Relaxed structures: PtTeS on PtS2

In the stack, the two sheets are strained by up to about 3% to share a cell.

The stack (Pt25S38Te12), relaxed in r2SCAN+rVV10:
75
Lattice="12.8631 0 0 6.4315 11.1398 0 0 0 22.3924" pbc="T T F"
S 7.42 0.285 7.022
S 3.958 1.146 7.022
S 13.358 1.999 7.022
S 9.895 2.854 7.022
S 6.433 3.713 7.022
S 2.968 4.571 7.024
S 12.37 5.426 7.025
S 8.908 6.283 7.022
S 5.443 7.14 7.022
S 14.839 7.999 7.025
S 11.378 8.854 7.023
S 7.915 9.712 7.02
S 17.314 10.569 7.021
Pt 12.862 0 8.242
Pt 9.399 0.855 8.247
Pt 5.937 1.714 8.248
Pt 2.472 2.572 8.247
Pt 11.874 3.427 8.249
Pt 8.412 4.284 8.248
Pt 4.947 5.141 8.248
Pt 10.885 6.855 8.249
Pt 7.423 7.712 8.243
Pt 16.82 8.568 8.246
Pt 13.357 9.426 8.25
Pt 9.894 10.284 8.245
Pt 14.347 5.998 8.251
S 1.972 0.577 9.457
S 11.371 1.422 9.464
S 7.914 2.284 9.475
S 4.452 3.144 9.473
S 13.847 3.999 9.474
S 10.389 4.857 9.473
S 6.933 5.711 9.469
S 16.33 6.564 9.471
S 12.865 7.429 9.474
S 9.406 8.291 9.463
S 5.941 9.136 9.454
S 15.336 9.992 9.471
S 11.873 10.861 9.47
S 2.462 0.163 12.727
S 8.887 0.177 12.714
S 5.672 2.024 12.713
S 12.109 2.035 12.723
S 2.458 3.884 12.716
S 8.884 3.885 12.713
S 5.661 5.739 12.716
S 12.103 5.739 12.71
S 8.88 7.588 12.725
S 15.312 7.6 12.715
S 12.103 9.446 12.716
S 5.665 9.459 12.733
Pt 0.31 0.171 13.946
Pt 6.741 0.171 13.94
Pt 3.528 2.027 13.943
Pt 9.957 2.028 13.942
Pt 6.742 3.883 13.94
Pt 13.175 3.884 13.943
Pt 3.525 5.74 13.942
Pt 9.957 5.738 13.942
Pt 6.741 7.595 13.945
Pt 13.173 7.597 13.942
Pt 9.959 9.452 13.945
Pt 16.387 9.454 13.944
Te 4.598 0.17 15.417
Te 11.028 0.171 15.418
Te 1.383 2.029 15.419
Te 7.813 2.026 15.416
Te 4.598 3.885 15.417
Te 11.031 3.884 15.419
Te 7.814 5.739 15.417
Te 14.245 5.741 15.422
Te 4.595 7.596 15.419
Te 11.031 7.593 15.421
Te 7.814 9.452 15.418
Te 14.243 9.452 15.42
